Relaxed structures from a DFT study of an adlayer of atomic I on Al-terminated θ-CuAl2(001)

They can include metastable forms and reference structures, such as a clean host or a free molecule. Learned potentials proposed many of the starting structures, and made any amorphous part.

A slab (Al64Cu24I9), relaxed in rev-vdW-DF2 with the first 48 atoms held:
97
Lattice="12.0884 0 0 0 12.0884 0 0 0 22.5" pbc="T T F"
Al 3.979 0.957 6
Al 10.023 0.957 6
Al 0.957 2.065 6
Al 7.001 2.065 6
Al 5.088 3.979 6
Al 11.132 3.979 6
Al 2.065 5.088 6
Al 8.11 5.088 6
Al 3.979 7.001 6
Al 10.023 7.001 6
Al 0.957 8.11 6
Al 7.001 8.11 6
Al 5.088 10.023 6
Al 11.132 10.023 6
Al 2.065 11.132 6
Al 8.11 11.132 6
Cu 0 0 7.218
Cu 6.044 0 7.218
Cu 3.022 3.022 7.218
Cu 9.066 3.022 7.218
Cu 0 6.044 7.218
Cu 6.044 6.044 7.218
Cu 3.022 9.066 7.218
Cu 9.066 9.066 7.218
Al 2.065 0.957 8.435
Al 8.11 0.957 8.435
Al 5.088 2.065 8.435
Al 11.132 2.065 8.435
Al 0.957 3.979 8.435
Al 7.001 3.979 8.435
Al 3.979 5.088 8.435
Al 10.023 5.088 8.435
Al 2.065 7.001 8.435
Al 8.11 7.001 8.435
Al 5.088 8.11 8.435
Al 11.132 8.11 8.435
Al 0.957 10.023 8.435
Al 7.001 10.023 8.435
Al 3.979 11.132 8.435
Al 10.023 11.132 8.435
Cu 0 0 9.653
Cu 6.044 0 9.653
Cu 3.022 3.022 9.653
Cu 9.066 3.022 9.653
Cu 0 6.044 9.653
Cu 6.044 6.044 9.653
Cu 3.022 9.066 9.653
Cu 9.066 9.066 9.653
Al 5.125 3.949 10.714
Al 0.927 8.147 10.715
Al 8.179 11.201 10.694
Al 3.946 0.95 10.805
Al 3.911 6.933 10.784
Al 10.016 6.968 10.804
Al 0.949 2.056 10.889
Al 7.012 2.063 10.929
Al 11.122 3.972 10.889
Al 2.05 5.072 10.897
Al 8.108 5.061 10.863
Al 7.015 8.133 10.859
Al 5.111 10.037 10.859
Al 11.129 10.034 10.928
Al 2.039 11.13 10.863
Al 10.057 0.991 10.964
Cu 6.034 0.03 12.079
Cu 3.021 3.03 12.112
Cu 0.008 6.044 12.112
Cu 6.063 6.06 12.09
Cu 3.037 9.085 12.09
Cu 9.097 9.056 12.079
Cu 9.029 3.005 12.26
Cu 12.071 12.052 12.26
Al 5.08 8.102 12.984
Al 8.278 6.876 13.061
Al 3.854 11.299 13.061
Al 0.866 3.888 13.182
Al 4.366 4.729 13.246
Al 1.706 7.389 13.248
Al 7.381 10.403 13.181
Al 5.117 2.064 13.252
Al 11.129 8.138 13.254
Al 1.997 1.112 13.428
Al 11.078 2.013 13.403
Al 7.076 4.138 13.429
Al 10.179 5.019 13.43
Al 1.115 10.099 13.43
Al 8.03 0.977 13.474
Al 10.043 11.052 13.473
I 3.118 6.14 15.233
I 6.142 9.162 15.246
I 6.272 1.231 15.672
I 10.298 9.3 15.673
I 10.3 1.24 15.823
I 2.119 2.147 15.845
I 11.211 5.147 15.847
I 7.21 5.102 15.881
I 2.083 10.233 15.88

A slab (Al64Cu24I9), relaxed in rev-vdW-DF2 with the first 48 atoms held:
97
Lattice="12.0884 0 0 0 12.0884 0 0 0 22.5" pbc="T T F"
Al 3.979 0.957 6
Al 10.023 0.957 6
Al 0.957 2.065 6
Al 7.001 2.065 6
Al 5.088 3.979 6
Al 11.132 3.979 6
Al 2.065 5.088 6
Al 8.11 5.088 6
Al 3.979 7.001 6
Al 10.023 7.001 6
Al 0.957 8.11 6
Al 7.001 8.11 6
Al 5.088 10.023 6
Al 11.132 10.023 6
Al 2.065 11.132 6
Al 8.11 11.132 6
Cu 0 0 7.218
Cu 6.044 0 7.218
Cu 3.022 3.022 7.218
Cu 9.066 3.022 7.218
Cu 0 6.044 7.218
Cu 6.044 6.044 7.218
Cu 3.022 9.066 7.218
Cu 9.066 9.066 7.218
Al 2.065 0.957 8.435
Al 8.11 0.957 8.435
Al 5.088 2.065 8.435
Al 11.132 2.065 8.435
Al 0.957 3.979 8.435
Al 7.001 3.979 8.435
Al 3.979 5.088 8.435
Al 10.023 5.088 8.435
Al 2.065 7.001 8.435
Al 8.11 7.001 8.435
Al 5.088 8.11 8.435
Al 11.132 8.11 8.435
Al 0.957 10.023 8.435
Al 7.001 10.023 8.435
Al 3.979 11.132 8.435
Al 10.023 11.132 8.435
Cu 0 0 9.653
Cu 6.044 0 9.653
Cu 3.022 3.022 9.653
Cu 9.066 3.022 9.653
Cu 0 6.044 9.653
Cu 6.044 6.044 9.653
Cu 3.022 9.066 9.653
Cu 9.066 9.066 9.653
Al 6.943 2.128 10.693
Al 9.991 6.979 10.72
Al 2.092 11.162 10.724
Al 0.975 2.058 10.838
Al 11.168 3.986 10.804
Al 2.072 5.088 10.845
Al 11.195 9.956 10.786
Al 3.965 0.949 10.88
Al 10 0.97 10.865
Al 5.058 3.994 10.945
Al 8.113 5.097 10.904
Al 3.992 6.996 10.901
Al 0.977 8.104 10.9
Al 6.987 8.113 10.87
Al 5.078 10.023 10.863
Al 8.084 11.156 10.877
Cu 6.006 0.017 12.107
Cu 12.085 0.019 12.094
Cu 9.107 3.067 12.078
Cu 0.009 6.058 12.112
Cu 3.022 9.067 12.139
Cu 9.043 9.091 12.098
Cu 2.995 2.986 12.177
Cu 6.069 6.024 12.239
Al 11.292 2.253 13.038
Al 10.029 11.137 12.982
Al 7.75 1.346 13.183
Al 2.176 6.897 13.174
Al 6.856 9.941 13.158
Al 5.091 2.103 13.294
Al 10.006 5.085 13.287
Al 10.737 7.745 13.251
Al 1.294 10.396 13.25
Al 3.994 11.172 13.332
Al 1.946 1.032 13.408
Al 7.139 4.027 13.37
Al 1.071 4.179 13.445
Al 4.029 4.975 13.382
Al 8.039 7.138 13.399
Al 5.001 8.052 13.372
I 12.003 9.11 15.246
I 9.065 0.194 15.254
I 4.535 3.591 15.696
I 8.565 4.312 15.703
I 3.828 7.571 15.729
I 7.823 8.234 15.815
I 4.926 11.426 15.786
I 1.138 1.018 15.904
I 0.657 4.997 15.905

A slab (Al64Cu24I9), relaxed in rev-vdW-DF2 with the first 48 atoms held:
97
Lattice="12.0884 0 0 0 12.0884 0 0 0 22.5" pbc="T T F"
Al 3.979 0.957 6
Al 10.023 0.957 6
Al 0.957 2.065 6
Al 7.001 2.065 6
Al 5.088 3.979 6
Al 11.132 3.979 6
Al 2.065 5.088 6
Al 8.11 5.088 6
Al 3.979 7.001 6
Al 10.023 7.001 6
Al 0.957 8.11 6
Al 7.001 8.11 6
Al 5.088 10.023 6
Al 11.132 10.023 6
Al 2.065 11.132 6
Al 8.11 11.132 6
Cu 0 0 7.218
Cu 6.044 0 7.218
Cu 3.022 3.022 7.218
Cu 9.066 3.022 7.218
Cu 0 6.044 7.218
Cu 6.044 6.044 7.218
Cu 3.022 9.066 7.218
Cu 9.066 9.066 7.218
Al 2.065 0.957 8.435
Al 8.11 0.957 8.435
Al 5.088 2.065 8.435
Al 11.132 2.065 8.435
Al 0.957 3.979 8.435
Al 7.001 3.979 8.435
Al 3.979 5.088 8.435
Al 10.023 5.088 8.435
Al 2.065 7.001 8.435
Al 8.11 7.001 8.435
Al 5.088 8.11 8.435
Al 11.132 8.11 8.435
Al 0.957 10.023 8.435
Al 7.001 10.023 8.435
Al 3.979 11.132 8.435
Al 10.023 11.132 8.435
Cu 0 0 9.653
Cu 6.044 0 9.653
Cu 3.022 3.022 9.653
Cu 9.066 3.022 9.653
Cu 0 6.044 9.653
Cu 6.044 6.044 9.653
Cu 3.022 9.066 9.653
Cu 9.066 9.066 9.653
Al 3.909 0.887 10.703
Al 8.179 5.157 10.702
Al 0.936 8.13 10.727
Al 11.144 10.011 10.733
Al 6.972 2.095 10.829
Al 5.118 3.948 10.829
Al 10.04 7.017 10.829
Al 2.049 11.115 10.829
Al 10.061 0.914 10.852
Al 0.969 2.067 10.879
Al 11.122 3.975 10.876
Al 2.03 5.13 10.85
Al 3.937 7.037 10.851
Al 6.999 8.097 10.88
Al 5.091 10.033 10.876
Al 8.153 11.094 10.851
Cu 6.092 0.004 12.077
Cu 9.062 2.974 12.078
Cu 3.029 3.064 12.078
Cu 6.002 6.037 12.078
Cu 12.004 6.052 12.198
Cu 9.077 8.977 12.202
Cu 3.015 9.15 12.199
Cu 0.089 12.078 12.203
Al 8.234 0.832 12.96
Al 3.858 5.208 12.953
Al 4.917 1.891 13.059
Al 7.177 4.151 13.06
Al 11.131 2.124 13.192
Al 0.96 3.918 13.186
Al 5.148 8.106 13.19
Al 6.941 10.023 13.189
Al 2.148 1.087 13.35
Al 9.948 4.95 13.348
Al 7.98 6.918 13.35
Al 4.117 11.207 13.348
Al 1.378 7.688 13.357
Al 10.723 10.432 13.364
Al 10.694 7.665 13.645
Al 1.401 10.461 13.644
I 2.76 6.301 15.248
I 6.048 3.019 15.252
I 9.336 11.815 15.252
I 1.86 2.326 15.715
I 10.25 3.697 15.709
I 6.734 7.21 15.713
I 5.365 10.909 15.711
I 10.677 7.635 16.223
I 1.427 10.472 16.222

A slab (Al64Cu24I9), relaxed in rev-vdW-DF2 with the first 48 atoms held:
97
Lattice="12.0884 0 0 0 12.0884 0 0 0 22.5" pbc="T T F"
Al 3.979 0.957 6
Al 10.023 0.957 6
Al 0.957 2.065 6
Al 7.001 2.065 6
Al 5.088 3.979 6
Al 11.132 3.979 6
Al 2.065 5.088 6
Al 8.11 5.088 6
Al 3.979 7.001 6
Al 10.023 7.001 6
Al 0.957 8.11 6
Al 7.001 8.11 6
Al 5.088 10.023 6
Al 11.132 10.023 6
Al 2.065 11.132 6
Al 8.11 11.132 6
Cu 0 0 7.218
Cu 6.044 0 7.218
Cu 3.022 3.022 7.218
Cu 9.066 3.022 7.218
Cu 0 6.044 7.218
Cu 6.044 6.044 7.218
Cu 3.022 9.066 7.218
Cu 9.066 9.066 7.218
Al 2.065 0.957 8.435
Al 8.11 0.957 8.435
Al 5.088 2.065 8.435
Al 11.132 2.065 8.435
Al 0.957 3.979 8.435
Al 7.001 3.979 8.435
Al 3.979 5.088 8.435
Al 10.023 5.088 8.435
Al 2.065 7.001 8.435
Al 8.11 7.001 8.435
Al 5.088 8.11 8.435
Al 11.132 8.11 8.435
Al 0.957 10.023 8.435
Al 7.001 10.023 8.435
Al 3.979 11.132 8.435
Al 10.023 11.132 8.435
Cu 0 0 9.653
Cu 6.044 0 9.653
Cu 3.022 3.022 9.653
Cu 9.066 3.022 9.653
Cu 0 6.044 9.653
Cu 6.044 6.044 9.653
Cu 3.022 9.066 9.653
Cu 9.066 9.066 9.653
Al 11.183 3.922 10.701
Al 3.949 6.963 10.72
Al 8.144 11.161 10.717
Al 3.949 0.934 10.796
Al 6.97 2.034 10.843
Al 5.079 3.981 10.825
Al 6.947 8.173 10.787
Al 10.022 0.952 10.907
Al 0.976 2.057 10.944
Al 2.07 5.098 10.883
Al 8.14 5.064 10.866
Al 10.047 6.982 10.877
Al 0.966 8.108 10.857
Al 5.069 10.014 10.884
Al 11.146 10.024 10.883
Al 2.037 11.126 10.9
Cu 9.008 2.944 12.129
Cu 0.031 6.041 12.114
Cu 6.056 6.033 12.09
Cu 3.022 9.059 12.133
Cu 9.092 9.058 12.102
Cu 6.016 12.056 12.084
Cu 3.04 3.074 12.153
Cu 12.061 0.021 12.25
Al 6.828 3.819 13.036
Al 8.12 6.995 12.984
Al 3.856 11.237 13.135
Al 10.405 4.677 13.2
Al 4.76 7.749 13.236
Al 11.273 8.219 13.178
Al 7.381 10.405 13.24
Al 4.942 1.867 13.336
Al 0.97 3.949 13.312
Al 2.047 6.969 13.33
Al 2.027 1.093 13.378
Al 11.016 2.014 13.378
Al 4.106 5.017 13.398
Al 1.065 10.088 13.381
Al 10.041 11.063 13.403
Al 7.988 1.012 13.5
I 6.158 9.009 15.24
I 9.083 5.827 15.259
I 1.697 2.457 15.711
I 2.32 10.574 15.725
I 5.894 1.122 15.761
I 9.888 1.717 15.802
I 1.167 6.68 15.798
I 10.369 9.823 15.769
I 4.961 5.014 15.889

A slab (Al64Cu24I10), relaxed in rev-vdW-DF2 with the first 48 atoms held:
98
Lattice="12.0884 0 0 0 12.0884 0 0 0 22.5" pbc="T T F"
Al 3.979 0.957 6
Al 10.023 0.957 6
Al 0.957 2.065 6
Al 7.001 2.065 6
Al 5.088 3.979 6
Al 11.132 3.979 6
Al 2.065 5.088 6
Al 8.11 5.088 6
Al 3.979 7.001 6
Al 10.023 7.001 6
Al 0.957 8.11 6
Al 7.001 8.11 6
Al 5.088 10.023 6
Al 11.132 10.023 6
Al 2.065 11.132 6
Al 8.11 11.132 6
Cu 0 0 7.218
Cu 6.044 0 7.218
Cu 3.022 3.022 7.218
Cu 9.066 3.022 7.218
Cu 0 6.044 7.218
Cu 6.044 6.044 7.218
Cu 3.022 9.066 7.218
Cu 9.066 9.066 7.218
Al 2.065 0.957 8.435
Al 8.11 0.957 8.435
Al 5.088 2.065 8.435
Al 11.132 2.065 8.435
Al 0.957 3.979 8.435
Al 7.001 3.979 8.435
Al 3.979 5.088 8.435
Al 10.023 5.088 8.435
Al 2.065 7.001 8.435
Al 8.11 7.001 8.435
Al 5.088 8.11 8.435
Al 11.132 8.11 8.435
Al 0.957 10.023 8.435
Al 7.001 10.023 8.435
Al 3.979 11.132 8.435
Al 10.023 11.132 8.435
Cu 0 0 9.653
Cu 6.044 0 9.653
Cu 3.022 3.022 9.653
Cu 9.066 3.022 9.653
Cu 0 6.044 9.653
Cu 6.044 6.044 9.653
Cu 3.022 9.066 9.653
Cu 9.066 9.066 9.653
Al 0.906 2.106 10.709
Al 8.178 5.176 10.722
Al 8.148 11.175 10.689
Al 3.904 0.898 10.776
Al 2.043 5.079 10.831
Al 3.932 6.996 10.797
Al 0.933 8.124 10.803
Al 5.161 9.963 10.781
Al 10.02 0.953 10.867
Al 7 2.09 10.861
Al 5.095 4.022 10.88
Al 11.1 3.966 10.941
Al 10.077 7.022 10.917
Al 11.105 10.035 10.854
Al 2.034 11.127 10.893
Al 7.066 8.116 10.956
Cu 6.074 0.035 12.091
Cu 12.051 0.013 12.104
Cu 2.981 3.021 12.067
Cu 9.039 2.97 12.123
Cu 6.002 6.173 12.148
Cu 3.021 9.076 12.117
Cu -0.001 5.972 12.19
Cu 9.147 8.983 12.246
Al 5.027 2.052 12.983
Al 7.195 4.237 13.109
Al 3.868 5.126 13.121
Al 0.764 9.875 13.06
Al 4.139 11.007 13.134
Al 7.513 10.466 13.208
Al 1.593 1.414 13.265
Al 11.078 2.144 13.33
Al 9.992 5.05 13.332
Al 1.921 7.091 13.314
Al 8.073 1.028 13.426
Al 1.127 4.103 13.447
Al 10.145 11.151 13.418
Al 8.067 6.944 13.453
Al 4.651 7.816 13.512
Al 11.068 7.879 13.512
I 2.898 0.159 15.247
I 5.405 3.695 15.164
I 5.874 9.789 15.176
I 10.181 3.583 15.615
I 2.93 7.718 15.795
I 11.101 11.346 15.846
I 7.508 0.91 16.008
I 1.786 4.034 15.988
I 7.429 6.695 16.014
I 11.145 7.422 16.04

A slab (Al64Cu24I10), relaxed in rev-vdW-DF2 with the first 48 atoms held:
98
Lattice="12.0884 0 0 0 12.0884 0 0 0 22.5" pbc="T T F"
Al 3.979 0.957 6
Al 10.023 0.957 6
Al 0.957 2.065 6
Al 7.001 2.065 6
Al 5.088 3.979 6
Al 11.132 3.979 6
Al 2.065 5.088 6
Al 8.11 5.088 6
Al 3.979 7.001 6
Al 10.023 7.001 6
Al 0.957 8.11 6
Al 7.001 8.11 6
Al 5.088 10.023 6
Al 11.132 10.023 6
Al 2.065 11.132 6
Al 8.11 11.132 6
Cu 0 0 7.218
Cu 6.044 0 7.218
Cu 3.022 3.022 7.218
Cu 9.066 3.022 7.218
Cu 0 6.044 7.218
Cu 6.044 6.044 7.218
Cu 3.022 9.066 7.218
Cu 9.066 9.066 7.218
Al 2.065 0.957 8.435
Al 8.11 0.957 8.435
Al 5.088 2.065 8.435
Al 11.132 2.065 8.435
Al 0.957 3.979 8.435
Al 7.001 3.979 8.435
Al 3.979 5.088 8.435
Al 10.023 5.088 8.435
Al 2.065 7.001 8.435
Al 8.11 7.001 8.435
Al 5.088 8.11 8.435
Al 11.132 8.11 8.435
Al 0.957 10.023 8.435
Al 7.001 10.023 8.435
Al 3.979 11.132 8.435
Al 10.023 11.132 8.435
Cu 0 0 9.653
Cu 6.044 0 9.653
Cu 3.022 3.022 9.653
Cu 9.066 3.022 9.653
Cu 0 6.044 9.653
Cu 6.044 6.044 9.653
Cu 3.022 9.066 9.653
Cu 9.066 9.066 9.653
Al 0.905 2.127 10.688
Al 8.144 5.118 10.721
Al 11.202 9.968 10.693
Al 3.925 0.914 10.79
Al 6.948 2.119 10.774
Al 5.098 3.991 10.838
Al 2.076 5.124 10.794
Al 7 8.085 10.818
Al 5.117 10.006 10.822
Al 10.031 0.943 10.875
Al 11.093 4.037 10.921
Al 10.037 6.983 10.925
Al 3.961 7.054 10.88
Al 0.976 8.114 10.873
Al 8.126 11.105 10.898
Al 2.036 11.151 10.889
Cu 6.033 0.001 12.131
Cu 0.015 0.055 12.116
Cu 9.061 3.031 12.077
Cu 3.017 3.066 12.064
Cu 6.055 6.053 12.122
Cu 0.013 6.036 12.194
Cu 9.019 8.964 12.18
Cu 2.997 9.199 12.187
Al 8.12 0.974 12.994
Al 3.9 5.185 13
Al 4.943 1.966 13.14
Al 10.334 10.797 13.116
Al 11.231 8.184 13.226
Al 6.91 9.891 13.174
Al 1.528 1.545 13.261
Al 11.104 2.346 13.27
Al 7.58 4.513 13.3
Al 2.028 7.14 13.287
Al 4.98 8.002 13.329
Al 0.981 10.177 13.425
Al 1.232 4.255 13.487
Al 7.873 7.176 13.539
Al 4.286 10.916 13.463
Al 10.148 5.34 13.645
I 3.21 0.849 15.19
I 6.209 3.24 15.228
I 9.3 11.99 15.249
I 3.453 7.607 15.613
I 10.248 3.504 15.729
I 11.068 7.24 15.704
I 5.862 10.621 15.757
I 1.904 4.242 16.025
I 0.768 10.536 16.039
I 7.294 7.045 16.095

A slab (Al64Cu24I10), relaxed in rev-vdW-DF2 with the first 48 atoms held:
98
Lattice="12.0884 0 0 0 12.0884 0 0 0 22.5" pbc="T T F"
Al 3.979 0.957 6
Al 10.023 0.957 6
Al 0.957 2.065 6
Al 7.001 2.065 6
Al 5.088 3.979 6
Al 11.132 3.979 6
Al 2.065 5.088 6
Al 8.11 5.088 6
Al 3.979 7.001 6
Al 10.023 7.001 6
Al 0.957 8.11 6
Al 7.001 8.11 6
Al 5.088 10.023 6
Al 11.132 10.023 6
Al 2.065 11.132 6
Al 8.11 11.132 6
Cu 0 0 7.218
Cu 6.044 0 7.218
Cu 3.022 3.022 7.218
Cu 9.066 3.022 7.218
Cu 0 6.044 7.218
Cu 6.044 6.044 7.218
Cu 3.022 9.066 7.218
Cu 9.066 9.066 7.218
Al 2.065 0.957 8.435
Al 8.11 0.957 8.435
Al 5.088 2.065 8.435
Al 11.132 2.065 8.435
Al 0.957 3.979 8.435
Al 7.001 3.979 8.435
Al 3.979 5.088 8.435
Al 10.023 5.088 8.435
Al 2.065 7.001 8.435
Al 8.11 7.001 8.435
Al 5.088 8.11 8.435
Al 11.132 8.11 8.435
Al 0.957 10.023 8.435
Al 7.001 10.023 8.435
Al 3.979 11.132 8.435
Al 10.023 11.132 8.435
Cu 0 0 9.653
Cu 6.044 0 9.653
Cu 3.022 3.022 9.653
Cu 9.066 3.022 9.653
Cu 0 6.044 9.653
Cu 6.044 6.044 9.653
Cu 3.022 9.066 9.653
Cu 9.066 9.066 9.653
Al 8.147 5.13 10.689
Al 0.908 8.149 10.71
Al 8.178 11.22 10.723
Al 3.931 0.95 10.798
Al 0.933 2.079 10.803
Al 5.162 3.918 10.781
Al 3.905 6.941 10.774
Al 2.043 11.122 10.829
Al 10.077 0.977 10.919
Al 11.107 3.99 10.855
Al 2.035 5.081 10.892
Al 10.019 6.996 10.864
Al 7 8.134 10.861
Al 11.1 10.009 10.938
Al 5.097 10.063 10.879
Al 7.066 2.072 10.956
Cu 6.004 0.128 12.147
Cu 3.022 3.03 12.118
Cu 6.075 6.079 12.092
Cu 12.052 6.058 12.103
Cu 9.039 9.014 12.124
Cu 2.982 9.063 12.067
Cu 9.148 2.94 12.246
Cu 0 12.014 12.19
Al 5.026 8.095 12.984
Al 0.766 3.832 13.06
Al 4.139 4.963 13.131
Al 7.198 10.282 13.114
Al 3.872 11.167 13.118
Al 7.516 4.422 13.208
Al 1.926 1.044 13.312
Al 1.589 7.463 13.27
Al 11.077 8.188 13.328
Al 9.993 11.091 13.333
Al 10.145 5.115 13.417
Al 8.071 7.073 13.43
Al 8.07 0.898 13.45
Al 4.656 1.77 13.512
Al 11.071 1.837 13.51
Al 1.135 10.155 13.451
I 5.876 3.743 15.173
I 2.898 6.201 15.244
I 5.406 9.737 15.168
I 10.186 9.614 15.615
I 2.942 1.671 15.795
I 11.099 5.293 15.846
I 7.437 0.651 16.012
I 11.15 1.366 16.037
I 7.504 6.95 16.011
I 1.792 10.077 15.992

A slab (Al64Cu24I10), relaxed in rev-vdW-DF2 with the first 48 atoms held:
98
Lattice="12.0884 0 0 0 12.0884 0 0 0 22.5" pbc="T T F"
Al 3.979 0.957 6
Al 10.023 0.957 6
Al 0.957 2.065 6
Al 7.001 2.065 6
Al 5.088 3.979 6
Al 11.132 3.979 6
Al 2.065 5.088 6
Al 8.11 5.088 6
Al 3.979 7.001 6
Al 10.023 7.001 6
Al 0.957 8.11 6
Al 7.001 8.11 6
Al 5.088 10.023 6
Al 11.132 10.023 6
Al 2.065 11.132 6
Al 8.11 11.132 6
Cu 0 0 7.218
Cu 6.044 0 7.218
Cu 3.022 3.022 7.218
Cu 9.066 3.022 7.218
Cu 0 6.044 7.218
Cu 6.044 6.044 7.218
Cu 3.022 9.066 7.218
Cu 9.066 9.066 7.218
Al 2.065 0.957 8.435
Al 8.11 0.957 8.435
Al 5.088 2.065 8.435
Al 11.132 2.065 8.435
Al 0.957 3.979 8.435
Al 7.001 3.979 8.435
Al 3.979 5.088 8.435
Al 10.023 5.088 8.435
Al 2.065 7.001 8.435
Al 8.11 7.001 8.435
Al 5.088 8.11 8.435
Al 11.132 8.11 8.435
Al 0.957 10.023 8.435
Al 7.001 10.023 8.435
Al 3.979 11.132 8.435
Al 10.023 11.132 8.435
Cu 0 0 9.653
Cu 6.044 0 9.653
Cu 3.022 3.022 9.653
Cu 9.066 3.022 9.653
Cu 0 6.044 9.653
Cu 6.044 6.044 9.653
Cu 3.022 9.066 9.653
Cu 9.066 9.066 9.653
Al 8.147 5.129 10.69
Al 0.908 8.149 10.71
Al 8.178 11.22 10.722
Al 3.932 0.951 10.798
Al 0.933 2.08 10.803
Al 5.161 3.918 10.783
Al 3.904 6.942 10.775
Al 2.043 11.122 10.828
Al 10.077 0.978 10.918
Al 11.106 3.991 10.856
Al 2.034 5.081 10.892
Al 10.019 6.997 10.863
Al 6.999 8.134 10.861
Al 11.099 10.01 10.94
Al 5.096 10.065 10.881
Al 7.065 2.072 10.957
Cu 6.003 0.13 12.148
Cu 3.021 3.031 12.118
Cu 6.073 6.078 12.092
Cu 12.051 6.058 12.104
Cu 9.037 9.014 12.123
Cu 2.98 9.064 12.067
Cu 9.146 2.94 12.246
Cu 0 12.016 12.19
Al 5.024 8.095 12.985
Al 0.765 3.833 13.061
Al 4.135 4.965 13.131
Al 7.199 10.284 13.112
Al 3.869 11.172 13.117
Al 7.509 4.418 13.208
Al 1.923 1.048 13.316
Al 1.586 7.463 13.271
Al 11.074 8.189 13.324
Al 9.993 11.092 13.334
Al 10.141 5.116 13.416
Al 8.07 7.072 13.428
Al 8.069 0.9 13.453
Al 4.655 1.773 13.514
Al 11.07 1.837 13.508
Al 1.134 10.155 13.451
I 5.874 3.745 15.178
I 2.896 6.204 15.245
I 5.407 9.742 15.164
I 10.19 9.608 15.614
I 2.932 1.679 15.797
I 11.097 5.284 15.846
I 7.432 0.652 16.014
I 11.144 1.361 16.033
I 7.504 6.953 16.01
I 1.793 10.081 15.992

A slab (Al64Cu24I11), relaxed in rev-vdW-DF2 with the first 48 atoms held:
99
Lattice="12.0884 0 0 0 12.0884 0 0 0 22.5" pbc="T T F"
Al 3.979 0.957 6
Al 10.023 0.957 6
Al 0.957 2.065 6
Al 7.001 2.065 6
Al 5.088 3.979 6
Al 11.132 3.979 6
Al 2.065 5.088 6
Al 8.11 5.088 6
Al 3.979 7.001 6
Al 10.023 7.001 6
Al 0.957 8.11 6
Al 7.001 8.11 6
Al 5.088 10.023 6
Al 11.132 10.023 6
Al 2.065 11.132 6
Al 8.11 11.132 6
Cu 0 0 7.218
Cu 6.044 0 7.218
Cu 3.022 3.022 7.218
Cu 9.066 3.022 7.218
Cu 0 6.044 7.218
Cu 6.044 6.044 7.218
Cu 3.022 9.066 7.218
Cu 9.066 9.066 7.218
Al 2.065 0.957 8.435
Al 8.11 0.957 8.435
Al 5.088 2.065 8.435
Al 11.132 2.065 8.435
Al 0.957 3.979 8.435
Al 7.001 3.979 8.435
Al 3.979 5.088 8.435
Al 10.023 5.088 8.435
Al 2.065 7.001 8.435
Al 8.11 7.001 8.435
Al 5.088 8.11 8.435
Al 11.132 8.11 8.435
Al 0.957 10.023 8.435
Al 7.001 10.023 8.435
Al 3.979 11.132 8.435
Al 10.023 11.132 8.435
Cu 0 0 9.653
Cu 6.044 0 9.653
Cu 3.022 3.022 9.653
Cu 9.066 3.022 9.653
Cu 0 6.044 9.653
Cu 6.044 6.044 9.653
Cu 3.022 9.066 9.653
Cu 9.066 9.066 9.653
Al 10.03 7.007 10.69
Al 6.978 8.167 10.736
Al 3.953 0.959 10.843
Al 0.965 2.056 10.824
Al 5.171 3.941 10.787
Al 11.157 3.921 10.766
Al 8.105 5.071 10.752
Al 3.939 6.992 10.83
Al 0.912 8.093 10.764
Al 5.095 10.053 10.847
Al 2.076 11.142 10.757
Al 8.143 11.174 10.76
Al 10.077 0.957 10.926
Al 7.061 2.083 10.911
Al 2.039 5.081 10.89
Al 11.131 9.991 10.9
Cu 6.056 0.098 12.114
Cu 3.083 3.071 12.134
Cu 6.147 6.159 12.091
Cu 2.906 9.108 12.116
Cu 0.097 11.973 12.138
Cu 9.108 3.006 12.191
Cu 12.069 5.908 12.18
Cu 9.035 9.021 12.167
Al 4.114 5.106 13.07
Al 5.01 8.225 13.073
Al 2.13 1.038 13.245
Al 4.068 11.147 13.174
Al 9.986 11.238 13.17
Al 11.311 1.861 13.322
Al 10.076 6.983 13.322
Al 7.263 10.386 13.302
Al 8.041 1.039 13.424
Al 4.972 1.97 13.366
Al 1.27 7.605 13.433
Al 1.181 3.938 13.476
Al 8.012 4.916 13.461
Al 10.634 4.375 13.621
Al 1.489 10.502 13.643
Al 7.539 7.603 13.67
I 5.936 4.133 15.048
I 3.407 6.937 15.078
I 11.374 8.089 15.333
I 5.434 10.254 15.373
I 11.173 0.592 15.653
I 3.581 1.444 15.656
I 7.544 1.074 16.001
I 1.308 4.284 16.072
I 9.683 4.343 16.051
I 7.597 7.565 16.289
I 1.916 10.258 16.256
